Relaxed surfaces of BaSrAl2Ge2N6 (Pmc21)

Miller indices refer to the conventional cell with roughly a = 10.2 Å, b = 5.9 Å, c = 5.3 Å. A slab's termination, or an adsorbate's site, needn't be the most stable one. Unless it was free, the lattice is the bulk crystal's, which may come from another functional.

A (110) slab (8 Al, 4 Ba, 8 Ge, 24 N and 4 Sr atoms), relaxed in r2SCAN:
48
Lattice="5.3278 0 0 0 11.7752 0 0 0 24.6218" pbc="T T F"
Ba 0.005 10.937 7.817
Sr 0.069 4.368 7.867
N 0.736 1.796 7.973
N 0.694 7.02 8.008
Al 2.378 1.218 8.421
Ge 2.417 6.809 8.385
N 2.996 5.137 8.567
N 2.768 11.247 8.629
N 3.421 8.156 9.079
N 3.445 2.415 9.347
Ge 5.25 7.807 9.502
Al 5.253 1.946 9.63
Al 2.567 9.79 9.729
Ge 2.636 3.926 9.964
N 0.738 9.372 10.047
N 0.782 3.66 10.322
N 0.043 0.55 10.805
N 0.048 6.699 10.986
Al 5.233 10.562 11.287
Sr 2.706 6.963 11.424
Ba 2.685 0.845 11.521
Ge 5.275 4.924 11.459
N 3.423 9.921 11.475
N 3.443 4.456 11.593
N 0.779 10.346 13.029
Ba 0.021 2.182 13.1
N 0.76 4.881 13.147
Sr 0.042 7.839 13.197
Ge 2.611 9.879 13.163
Al 2.569 4.24 13.334
N 2.712 8.103 13.636
N 2.707 2.477 13.817
N 3.446 11.142 14.3
N 3.401 5.43 14.574
Ge 5.3 10.876 14.658
Al 5.231 5.012 14.893
Al 2.589 1.081 14.991
Ge 2.586 6.995 15.12
N 0.781 0.612 15.275
N 0.757 6.647 15.543
N 0.105 3.555 15.993
N 0.332 9.666 16.055
Al 5.041 1.809 16.201
Ge 5.081 7.993 16.237
N 3.4 1.231 16.649
N 3.358 7.783 16.614
Ba 2.669 3.865 16.805
Sr 2.733 10.434 16.755

A (010) slab (8 Al, 4 Ba, 8 Ge, 24 N and 4 Sr atoms), relaxed in r2SCAN:
48
Lattice="5.3278 0 0 0 10.1494 0 0 0 26.3028" pbc="T T F"
N 3.442 2.847 7.908
N 3.442 7.302 7.908
Ba 5.256 0 8.058
Ge 4.993 3.337 8.506
Ge 4.993 6.812 8.506
N 0.061 5.075 8.787
Sr 2.538 5.075 8.884
N 2.731 0 9.023
Al 2.628 1.786 9.236
Al 2.628 8.363 9.236
N 0.825 2.347 9.435
N 0.825 7.803 9.435
N 3.499 2.419 10.866
N 3.499 7.731 10.866
Al 5.271 1.773 11.055
Al 5.271 8.376 11.055
N 0.037 0 11.365
Sr 0.02 5.075 11.41
N 2.73 5.075 11.835
Ba 2.678 0 12.02
Ge 2.647 3.272 12.236
Ge 2.647 6.877 12.236
N 0.832 2.792 12.434
N 0.832 7.358 12.434
N 3.495 2.792 13.869
N 3.495 7.358 13.869
Ge 5.311 3.272 14.067
Ge 5.311 6.877 14.067
Ba 0.014 0 14.283
N 0.066 5.075 14.467
N 2.701 0 14.938
Sr 2.683 5.075 14.893
Al 2.607 1.773 15.247
Al 2.607 8.376 15.247
N 0.835 2.419 15.436
N 0.835 7.731 15.436
N 3.489 2.347 16.868
N 3.489 7.803 16.868
Al 5.292 1.786 17.067
Al 5.292 8.363 17.067
N 0.067 0 17.28
Sr 5.202 5.075 17.418
N 2.725 5.075 17.516
Ge 2.329 3.337 17.797
Ge 2.329 6.812 17.797
Ba 2.592 0 18.245
N 0.778 2.847 18.395
N 0.778 7.302 18.395
